Relaxed surfaces of MgTi4O3 (R-3m)

Miller indices refer to the conventional cell with roughly a = 2.9 Å, c = 36.5 Å. A slab's termination, or an adsorbate's site, needn't be the most stable one. Unless it was free, the lattice is the bulk crystal's, which may come from another functional.

A (0001) slab (2 Mg, 6 O and 8 Ti atoms), relaxed in r2SCAN:
16
Lattice="2.9426 0 0 0 5.0968 0 0 0 26.8723" pbc="T T F"
Mg 0 4.994 7.445
O 1.471 0.753 8.624
O 0 3.475 8.794
Ti 0 1.731 9.826
Ti 1.471 4.226 9.941
Ti 0 0.01 12.144
Ti 1.471 2.545 12.11
O 1.471 0.849 13.436
O 0 3.398 13.436
Ti 0 1.689 14.729
Ti 1.471 4.25 14.762
Ti 1.471 2.57 16.932
Ti 0 5.065 17.047
O 0 3.321 18.078
O 1.471 0.946 18.249
Mg 0 1.802 19.428

A (0001) slab (1 Mg, 3 O and 4 Ti atoms), relaxed in r2SCAN with the first 2 atoms held:
8
Lattice="2.9426 0 0 -1.4713 2.5484 0 0 0 24.6701" pbc="T T F"
Ti 0 0 12.161
O 1.471 0.849 13.544
Ti 0 0 7.384
O 1.471 0.849 8.688
Ti 0 1.699 9.947
Mg 0 1.699 14.751
O 0 0 15.927
Ti 1.471 0.849 17.337

A (01-18) slab (5 Mg, 15 O and 20 Ti atoms), relaxed in r2SCAN:
40
Lattice="2.9426 0 0 0 13.9408 0 0 0 24.0524" pbc="T T F"
O 1.471 7.989 7.423
Ti 0 9.554 7.432
O 0 13.515 7.43
Ti 1.471 1.066 7.517
Mg 0 6.521 7.563
O 1.471 5.069 7.7
Ti 1.471 11.995 7.75
Ti 0 3.441 7.859
Ti 1.471 8.303 9.602
O 0 6.71 9.651
Ti 0 13.723 9.668
Mg 1.471 5.255 9.778
O 1.471 12.195 9.803
O 0 3.778 9.946
Ti 0 10.648 9.927
Ti 1.471 2.152 10.04
Ti 0 7.076 11.813
O 1.471 5.453 11.861
Ti 1.471 12.534 11.903
Mg 0 4.003 12.026
O 0 10.973 12.026
Ti 1.471 9.412 12.15
Ti 0 0.93 12.239
O 1.471 2.552 12.191
Ti 1.471 5.854 14.013
O 0 4.227 14.107
Ti 0 11.299 14.125
O 1.471 9.751 14.25
Mg 1.471 2.75 14.274
O 0 1.295 14.402
Ti 0 8.224 14.384
Ti 1.471 13.643 14.45
Ti 0 4.564 16.194
Ti 1.471 9.951 16.303
O 1.471 2.937 16.352
Mg 0 1.484 16.49
Ti 1.471 6.939 16.536
O 1.471 0.016 16.63
O 0 8.431 16.622
Ti 0 12.392 16.621

A (0 1 -1 11) slab (12 Mg, 36 O and 48 Ti atoms), relaxed in r2SCAN:
96
Lattice="2.9426 0 0 0 30.6906 0 0 0 26.8288" pbc="T T F"
Mg 0 0.249 7.13
O 1.471 1.737 7.412
O 0 17.255 7.524
Ti 1.471 18.424 7.638
Ti 0 3.2 7.678
O 1.471 22.349 8.189
O 0 7.036 8.278
Ti 1.471 5.515 8.385
Ti 0 20.86 8.368
Ti 0 23.775 8.517
Ti 1.471 8.475 8.589
Ti 1.471 26.076 9.19
Mg 1.471 29.11 9.156
Ti 0 10.739 9.278
O 1.471 12.34 9.337
O 0 27.644 9.263
Mg 0 13.793 9.39
O 0 30.658 9.357
O 1.471 15.225 9.497
Ti 0 16.789 9.523
Ti 1.471 1.534 9.577
Ti 0 3.813 10.303
Ti 1.471 19.105 10.256
O 1.471 5.36 10.44
O 0 20.648 10.419
Ti 0 6.889 10.537
Ti 1.471 22.187 10.457
Ti 0 24.482 11.152
Ti 1.471 9.149 11.254
O 1.471 26.107 11.285
Mg 0 27.619 11.312
O 0 10.766 11.386
Mg 1.471 12.257 11.425
O 1.471 29.07 11.371
O 0 13.703 11.491
Ti 0 30.659 11.544
Ti 1.471 15.311 11.634
Ti 1.471 2.226 12.272
Ti 0 17.558 12.269
O 0 3.796 12.429
O 1.471 19.118 12.407
Ti 0 20.688 12.513
Ti 1.471 5.362 12.563
Ti 1.471 22.951 13.157
Ti 0 7.606 13.261
O 0 24.57 13.326
O 1.471 9.227 13.431
Mg 1.471 26.035 13.356
O 0 27.498 13.398
Mg 0 10.69 13.472
O 1.471 12.155 13.502
Ti 1.471 29.119 13.568
Ti 0 13.774 13.672
Ti 0 0.673 14.266
Ti 1.471 16.038 14.316
O 1.471 2.238 14.4
O 0 17.607 14.421
Ti 0 3.809 14.557
Ti 1.471 19.167 14.56
Ti 0 21.414 15.195
Ti 1.471 6.067 15.285
O 1.471 23.022 15.338
Mg 0 24.468 15.404
O 1.471 25.959 15.443
O 0 7.655 15.458
Mg 1.471 9.107 15.517
O 0 10.618 15.544
Ti 0 27.576 15.575
Ti 1.471 12.243 15.677
Ti 1.471 29.836 16.292
O 0 0.675 16.389
Ti 0 14.538 16.372
O 1.471 16.077 16.41
Ti 1.471 2.221 16.525
Ti 0 17.62 16.573
Ti 0 4.501 17.252
Ti 1.471 19.936 17.306
O 0 21.5 17.332
Mg 1.471 22.932 17.439
O 1.471 6.067 17.472
O 0 24.385 17.492
O 1.471 9.081 17.566
Ti 0 10.649 17.639
Ti 1.471 25.986 17.551
Mg 0 7.615 17.673
Ti 0 28.25 18.24
Ti 1.471 12.95 18.312
Ti 0 0.52 18.444
Ti 1.471 15.865 18.461
O 0 14.376 18.64
O 1.471 29.689 18.551
Ti 1.471 2.835 19.151
Ti 0 18.301 19.191
O 1.471 19.47 19.304
O 0 4.297 19.417
Mg 1.471 5.785 19.699

A (01-15) slab (10 Mg, 30 O and 40 Ti atoms), relaxed in r2SCAN:
80
Lattice="2.9426 0 0 0 25.7841 0 0 0 26.7307" pbc="T T F"
Mg 0 0.003 7.336
O 0 11.1 7.735
O 1.471 24.342 7.835
Ti 1.471 9.987 8.095
Ti 0 7.459 8.237
Ti 1.471 20.454 8.284
Ti 0 22.84 8.256
O 1.471 6.026 8.367
O 0 18.983 8.427
Ti 1.471 2.171 9.033
Ti 0 4.629 8.982
Ti 0 15.122 9.04
Ti 1.471 17.557 8.997
O 1.471 13.614 9.31
O 0 0.565 9.473
Mg 0 12.16 9.47
Mg 1.471 24.958 9.806
O 1.471 10.636 10.062
O 0 23.508 10.243
Ti 0 9.023 10.467
Ti 1.471 6.627 10.555
Ti 0 19.562 10.609
Ti 1.471 21.934 10.616
O 0 5.145 10.978
O 1.471 18.076 10.994
Ti 1.471 3.626 11.349
Ti 1.471 14.202 11.371
Ti 0 16.564 11.351
Ti 0 1.282 11.462
O 0 12.644 11.65
O 1.471 25.491 11.826
Mg 1.471 11.234 12.028
Mg 0 24.094 12.25
O 0 9.814 12.487
O 1.471 22.689 12.66
Ti 1.471 8.231 12.848
Ti 0 5.865 12.972
Ti 1.471 18.766 13.001
Ti 0 21.113 12.985
O 1.471 4.347 13.365
O 0 17.239 13.365
Ti 0 13.365 13.746
Ti 1.471 15.712 13.73
Ti 0 2.829 13.759
Ti 1.471 0.463 13.882
O 1.471 11.79 14.07
O 0 24.664 14.244
Mg 0 10.384 14.481
Mg 1.471 23.245 14.703
O 1.471 8.987 14.905
O 0 21.834 15.08
Ti 0 7.412 15.268
Ti 1.471 5.068 15.382
Ti 0 17.914 15.38
Ti 1.471 20.276 15.36
O 1.471 16.402 15.737
O 0 3.549 15.753
Ti 1.471 12.544 16.115
Ti 0 14.916 16.122
Ti 1.471 2.068 16.176
Ti 0 25.455 16.264
O 0 10.97 16.487
O 1.471 23.842 16.669
Mg 1.471 9.52 16.925
O 0 8.129 17.258
Mg 0 22.319 17.261
O 1.471 20.864 17.421
Ti 0 4.065 17.749
Ti 1.471 6.523 17.698
Ti 1.471 16.921 17.734
Ti 0 19.356 17.691
O 0 15.496 18.304
O 1.471 2.668 18.364
Ti 1.471 14.025 18.447
Ti 0 1.235 18.494
Ti 0 11.639 18.474
Ti 1.471 24.491 18.636
O 1.471 10.136 18.896
O 0 23.378 18.995
Mg 0 8.691 19.394
